Relaxed crystal structures

Na23Ba6Ag (Fm-3m), relaxed in r2SCAN:
{"group": "Fm-3m", "cell": {"a": 17.266}, "sites": [["Na", "4a", 0, 0, 0], ["Na", "24d", 0, 0.25, 0.25], ["Na", "32f", 0.1183, 0.1183, 0.1183], ["Na", "32f", 0.3273, 0.3273, 0.3273], ["Ba", "24e", 0.3045, 0, 0], ["Ag", "4b", 0.5, 0.5, 0.5]]}

BaHoAgTe3 (Cmcm), relaxed in r2SCAN:
{"group": "Cmcm", "cell": {"a": 4.516, "b": 15.094, "c": 11.452}, "sites": [["Ag", "4c", 0, 0.4687, 0.25], ["Ba", "4c", 0, 0.7552, 0.25], ["Ho", "4a", 0, 0, 0], ["Te", "4c", 0, 0.0792, 0.25], ["Te", "8f", 0, 0.3629, 0.0506]]}

RbBaAg2Te4 (I4mm), relaxed in r2SCAN:
{"group": "I4mm", "cell": {"a": 4.569, "c": 25.089}, "sites": [["Rb", "2a", 0, 0, 0], ["Ag", "4b", 0, 0.5, 0.1358], ["Ba", "2a", 0, 0, 0.764], ["Te", "2a", 0, 0, 0.2114], ["Te", "2a", 0, 0, 0.5692], ["Te", "4b", 0, 0.5, 0.3761]]}

RbBaAg2Te4 (Cmcm), no spin, relaxed in r2SCAN:
{"group": "Cmcm", "cell": {"a": 6.452, "b": 24.695, "c": 6.459}, "sites": [["Rb", "4c", 0, 0.1318, 0.25], ["Ba", "4c", 0, 0.3691, 0.25], ["Ag", "8e", 0.238, 0, 0], ["Te", "4c", 0, 0.9256, 0.25], ["Te", "4c", 0, 0.5701, 0.25], ["Te", "8d", 0.25, 0.25, 0]]}

BaAgScTe3 (Cmcm), relaxed in r2SCANh:
{"group": "Cmcm", "cell": {"a": 4.436, "b": 14.912, "c": 11.212}, "sites": [["Ag", "4c", 0, 0.4656, 0.25], ["Ba", "4c", 0, 0.7568, 0.25], ["Sc", "4a", 0, 0, 0], ["Te", "4c", 0, 0.0766, 0.25], ["Te", "8f", 0, 0.3668, 0.0426]]}

Ba4Ag4Si2Te9 (Pbam), relaxed in r2SCAN:
{"group": "Pbam", "cell": {"a": 8.719, "b": 13.719, "c": 10.33}, "sites": [["Ag", "4e", 0, 0, 0.1383], ["Ag", "4g", 0.2334, 0.1195, 0], ["Ba", "8i", 0.1196, 0.3252, 0.2404], ["Si", "4h", 0.078, 0.0695, 0.5], ["Te", "2c", 0, 0.5, 0], ["Te", "4g", 0.0812, 0.8128, 0], ["Te", "4h", 0.0951, 0.7857, 0.5], ["Te", "8i", 0.2433, 0.063, 0.2989]]}

Ba4Ag4Ge2Te9 (Pbam), relaxed in r2SCAN:
{"group": "Pbam", "cell": {"a": 8.764, "b": 13.776, "c": 10.358}, "sites": [["Ag", "4e", 0, 0, 0.1378], ["Ag", "4g", 0.2337, 0.1199, 0], ["Ba", "8i", 0.1208, 0.324, 0.2398], ["Ge", "4h", 0.0823, 0.0718, 0.5], ["Te", "2c", 0, 0.5, 0], ["Te", "4g", 0.0807, 0.8125, 0], ["Te", "4h", 0.0969, 0.7807, 0.5], ["Te", "8i", 0.2476, 0.0631, 0.2908]]}

Ba2AgTe4 (P-4m2), relaxed in r2SCAN:
{"group": "P-4m2", "cell": {"a": 4.616, "c": 11.449}, "sites": [["Ag", "1a", 0, 0, 0], ["Ba", "2g", 0, 0.5, 0.2452], ["Te", "1c", 0.5, 0.5, 0.5], ["Te", "1d", 0, 0, 0.5], ["Te", "2g", 0, 0.5, 0.8575]]}

BaAgTe2 (P4/nmm), relaxed in r2SCAN:
{"group": "P4/nmm", "origin": 2, "cell": {"a": 4.734, "c": 11.421}, "sites": [["Ag", "2a", 0.75, 0.25, 0], ["Ba", "2c", 0.25, 0.25, 0.2746], ["Te", "2b", 0.75, 0.25, 0.5], ["Te", "2c", 0.25, 0.25, 0.8498]]}

BaAg3Te3 (P63/m), relaxed in r2SCAN:
{"group": "P6_3/m", "cell": {"a": 10.827, "c": 4.745}, "sites": [["Ag", "6h", 0.4152, 0.0493, 0.25], ["Ba", "2c", "1/3", "2/3", 0.25], ["Te", "6h", 0.3978, 0.2975, 0.25]]}

BaAg2SnTe4 (I222), relaxed in r2SCAN:
{"group": "I222", "cell": {"a": 7.592, "b": 8.208, "c": 8.928}, "sites": [["Ag", "4i", 0, 0, 0.334], ["Ba", "2b", 0.5, 0, 0], ["Sn", "2d", 0, 0.5, 0], ["Te", "8k", 0.2122, 0.3048, 0.1776]]}

TlBaAg2Te4 (I4mm), relaxed in r2SCAN:
{"group": "I4mm", "cell": {"a": 4.529, "c": 24.45}, "sites": [["Tl", "2a", 0, 0, 0], ["Ag", "4b", 0, 0.5, 0.1263], ["Ba", "2a", 0, 0, 0.7602], ["Te", "2a", 0, 0, 0.2047], ["Te", "2a", 0, 0, 0.5554], ["Te", "4b", 0, 0.5, 0.3758]]}

TlBaAg2Te4 (Cmcm), no spin, relaxed in r2SCAN:
{"group": "Cmcm", "cell": {"a": 6.394, "b": 24.592, "c": 6.368}, "sites": [["Tl", "4c", 0, 0.1287, 0.25], ["Ba", "4c", 0, 0.3679, 0.25], ["Ag", "8e", 0.2403, 0, 0], ["Te", "4c", 0, 0.9241, 0.25], ["Te", "4c", 0, 0.5728, 0.25], ["Te", "8d", 0.25, 0.25, 0]]}

KBaAg2Po4 (I4mm), relaxed in r2SCAN:
{"group": "I4mm", "cell": {"a": 4.719, "c": 24.457}, "sites": [["K", "2a", 0, 0, 0], ["Ba", "2a", 0, 0, 0.2419], ["Ag", "4b", 0, 0.5, 0.3717], ["Po", "2a", 0, 0, 0.4424], ["Po", "2a", 0, 0, 0.7928], ["Po", "4b", 0, 0.5, 0.124]]}
